Relaxed structures: Fm-3m RbBr(100) on Fd-3m Si(111)

5 cells of RbBr(100) on 9 of Si(111), with [001] along [1-21]; the film is strained by +0.8% and −3.0% in the plane and +0.4% along its normal. The learned potential PET-MAD placed the film on the substrate, for up to three pairs of terminations. DFT then relaxed up to 6 Å on each side of the interface, with the rest of the substrate held and the rest of the film rigid, and the same atoms of each slab alone.

The interface (30 Br, 9 H, 30 Rb and 144 Si atoms), relaxed in r2SCAN+rVV10:
213
Lattice="0 6.6516 0 -17.2813 -3.3258 0 0 0 60.48" pbc="T T F"
H -17.27 -3.32 7.68
H -15.35 0.006 7.68
H -11.509 0.006 7.68
H -7.669 0.006 7.68
H -3.829 0.006 7.68
H -13.43 3.332 7.68
H -9.589 3.332 7.68
H -5.749 3.332 7.68
H -1.909 3.332 7.68
Si -17.273 -3.322 9.174
Si -15.352 0.004 9.174
Si -11.512 0.004 9.174
Si -7.672 0.004 9.174
Si -3.832 0.004 9.174
Si -13.432 3.33 9.174
Si -9.592 3.33 9.174
Si -5.752 3.33 9.174
Si -1.911 3.33 9.174
Si -15.354 -2.215 9.93
Si -11.513 -2.215 9.93
Si -17.274 1.111 9.93
Si -13.433 1.111 9.93
Si -9.593 1.111 9.93
Si -5.753 1.111 9.93
Si -1.912 1.111 9.93
Si -7.673 4.437 9.93
Si -3.833 4.437 9.93
Si -15.352 -2.214 12.279
Si -11.512 -2.214 12.279
Si -17.272 1.112 12.279
Si -13.432 1.112 12.279
Si -9.591 1.112 12.279
Si -5.751 1.112 12.279
Si -1.911 1.112 12.279
Si -7.671 4.438 12.279
Si -3.831 4.438 12.279
Si -17.272 -1.106 13.059
Si -13.431 -1.106 13.059
Si -9.591 -1.106 13.059
Si -5.751 -1.106 13.059
Si -15.352 2.22 13.059
Si -11.511 2.22 13.059
Si -7.671 2.22 13.059
Si -3.831 2.22 13.059
Si -1.911 5.546 13.059
Si -13.441 -1.109 15.406
Si -9.601 -1.109 15.406
Si -5.76 -1.109 15.406
Si -15.361 2.217 15.406
Si -11.521 2.217 15.406
Si -7.681 2.217 15.406
Si -3.84 2.217 15.406
Si 0 2.217 15.406
Si -1.92 5.543 15.406
Si -15.361 0 16.189
Si -11.521 0 16.189
Si -7.681 0 16.189
Si -3.84 0 16.189
Si 0 0 16.189
Si -13.441 3.326 16.189
Si -9.601 3.326 16.189
Si -5.76 3.326 16.189
Si -1.92 3.326 16.189
Si -15.361 0 18.541
Si -11.521 0 18.541
Si -7.681 0 18.541
Si -3.84 0 18.541
Si 0 0 18.541
Si -13.441 3.326 18.541
Si -9.601 3.326 18.541
Si -5.76 3.326 18.541
Si -1.92 3.326 18.541
Si -15.361 -2.217 19.325
Si -11.521 -2.217 19.325
Si -13.441 1.109 19.325
Si -9.601 1.109 19.325
Si -5.76 1.109 19.325
Si -1.92 1.109 19.325
Si -7.681 4.434 19.325
Si -3.84 4.434 19.325
Si 0 4.434 19.325
Si -15.361 -2.217 21.677
Si -11.521 -2.217 21.677
Si -13.441 1.109 21.677
Si -9.601 1.109 21.677
Si -5.76 1.109 21.677
Si -1.92 1.109 21.677
Si -7.681 4.434 21.677
Si -3.84 4.434 21.677
Si 0 4.434 21.677
Si -13.441 -1.109 22.461
Si -9.601 -1.109 22.461
Si -5.76 -1.109 22.461
Si -15.361 2.217 22.461
Si -11.521 2.217 22.461
Si -7.681 2.217 22.461
Si -3.84 2.217 22.461
Si 0 2.217 22.461
Si -1.92 5.543 22.461
Si -13.441 -1.109 24.812
Si -9.601 -1.109 24.812
Si -5.76 -1.109 24.812
Si -15.361 2.217 24.812
Si -11.521 2.217 24.812
Si -7.681 2.217 24.812
Si -3.84 2.217 24.812
Si 0 2.217 24.812
Si -1.92 5.543 24.812
Si -15.361 0 25.596
Si -11.521 0 25.596
Si -7.681 0 25.596
Si -3.84 0 25.596
Si 0 0 25.596
Si -13.441 3.326 25.596
Si -9.601 3.326 25.596
Si -5.76 3.326 25.596
Si -1.92 3.326 25.596
Si -15.354 -0.004 27.942
Si -5.772 3.322 27.942
Si -11.514 0.007 27.967
Si -7.687 0.006 27.952
Si -3.828 -0.012 27.955
Si -13.438 3.332 27.952
Si -9.612 3.332 27.967
Si -1.921 3.318 27.962
Si -0.016 6.64 27.955
Si -15.365 -2.223 28.702
Si -17.274 1.098 28.734
Si -13.444 1.107 28.736
Si -5.761 1.104 28.701
Si -7.683 4.432 28.735
Si -3.85 4.423 28.735
Si -11.543 -2.2 28.765
Si -9.582 1.124 28.766
Si -1.922 1.093 28.765
Si -15.487 -2.162 31.07
Si -13.337 1.165 31.124
Si -5.642 1.163 31.069
Si -1.924 1.213 31.14
Si -3.844 4.304 31.111
Si -0.003 4.304 31.111
Si -7.792 4.49 31.123
Si -9.696 1.034 31.153
Si -11.432 4.36 31.152
Si -13.424 -1.143 31.386
Si -7.705 2.183 31.386
Si -1.924 5.561 31.404
Si -5.757 -1.105 31.689
Si -15.372 2.221 31.689
Si -9.64 -1.111 32.107
Si -11.489 2.215 32.106
Si -3.82 2.188 32.156
Si -0.028 2.188 32.156
Br -5.67 -0.937 34.12
Br -15.459 2.39 34.119
Rb -1.918 -0.308 34.817
Rb -15.824 -0.828 35.288
Rb -5.302 2.498 35.29
Rb -9.078 -0.779 35.455
Rb -12.049 2.547 35.455
Br -12.507 -0.789 35.636
Br -8.62 2.537 35.636
Br -1.922 3.009 35.755
Br -1.923 6.007 38.846
Br -15.749 -0.783 38.864
Rb -12.279 -0.778 38.947
Br -8.781 -0.778 38.947
Br -12.347 2.547 38.946
Rb -8.849 2.548 38.947
Br -5.378 2.543 38.865
Rb -5.35 -0.782 38.967
Rb -15.778 2.543 38.967
Rb -1.923 2.667 38.984
Rb -15.749 -0.758 42.36
Br -12.292 -0.758 42.36
Rb -8.836 -0.758 42.36
Br -5.38 -0.758 42.36
Br -15.749 2.568 42.36
Rb -12.292 2.568 42.36
Br -8.836 2.568 42.36
Rb -5.38 2.568 42.36
Br -1.924 2.568 42.36
Rb -1.924 5.894 42.36
Br -15.749 -0.758 45.803
Rb -12.292 -0.758 45.803
Br -8.836 -0.758 45.803
Rb -5.38 -0.758 45.803
Rb -15.749 2.568 45.803
Br -12.292 2.568 45.803
Rb -8.836 2.568 45.803
Br -5.38 2.568 45.803
Rb -1.924 2.568 45.803
Br -1.924 5.894 45.803
Br -12.298 -0.757 49.246
Br -5.385 -0.757 49.246
Br -15.754 2.569 49.246
Br -8.841 2.569 49.246
Br -1.929 2.569 49.246
Rb -15.737 -0.75 49.253
Rb -8.824 -0.75 49.253
Rb -12.28 2.576 49.253
Rb -5.368 2.576 49.253
Rb -1.912 5.902 49.253
Br -15.748 -0.759 52.68
Rb -12.291 -0.758 52.68
Br -8.836 -0.759 52.68
Rb -5.379 -0.758 52.68
Rb -15.748 2.568 52.68
Br -12.292 2.567 52.68
Rb -8.835 2.568 52.68
Br -5.38 2.567 52.68
Rb -1.923 2.568 52.68
Br -1.923 5.893 52.68

The strained slab of Fm-3m RbBr(100) alone (30 Br and 30 Rb atoms), relaxed in r2SCAN+rVV10:
60
Lattice="0 6.6516 0 -17.2813 -3.3258 0 0 0 30.24" pbc="T T F"
Rb -15.749 -0.78 6.526
Br -12.292 -0.78 6.529
Rb -8.841 -0.774 6.524
Br -5.389 -0.782 6.525
Br -15.751 2.549 6.526
Rb -12.286 2.545 6.545
Rb -5.374 2.542 6.538
Br -1.925 2.548 6.53
Br -8.834 2.553 6.521
Rb -1.935 5.871 6.54
Br -15.741 -0.785 9.949
Br -8.833 -0.79 9.947
Rb -5.378 -0.794 9.947
Rb -15.735 2.541 9.944
Rb -12.287 -0.789 9.957
Br -12.28 2.532 9.962
Rb -8.818 2.534 9.953
Br -5.365 2.536 9.96
Rb -1.908 2.538 9.953
Br -1.92 5.866 9.959
Rb -15.75 -0.78 13.399
Br -12.293 -0.781 13.399
Rb -8.837 -0.781 13.399
Br -5.381 -0.78 13.399
Br -15.75 2.545 13.399
Rb -12.293 2.545 13.399
Br -8.837 2.545 13.399
Rb -5.381 2.545 13.399
Br -1.925 2.545 13.399
Rb -1.925 5.871 13.399
Br -15.75 -0.78 16.842
Rb -12.293 -0.781 16.842
Br -8.837 -0.781 16.842
Rb -5.381 -0.78 16.842
Rb -15.75 2.545 16.842
Br -12.293 2.545 16.842
Rb -8.837 2.545 16.842
Br -5.381 2.545 16.842
Rb -1.925 2.545 16.842
Br -1.925 5.871 16.842
Rb -15.738 -0.773 20.292
Br -12.299 -0.78 20.285
Rb -8.825 -0.773 20.292
Br -5.386 -0.78 20.285
Br -15.755 2.546 20.285
Br -8.842 2.546 20.285
Br -1.93 2.546 20.285
Rb -12.281 2.553 20.292
Rb -5.369 2.553 20.292
Rb -1.913 5.879 20.292
Br -15.749 -0.782 23.719
Rb -12.293 -0.781 23.719
Br -8.837 -0.782 23.719
Rb -5.38 -0.781 23.719
Rb -15.749 2.545 23.719
Br -12.293 2.544 23.719
Rb -8.836 2.545 23.719
Br -5.381 2.544 23.719
Rb -1.924 2.545 23.719
Br -1.924 5.87 23.719
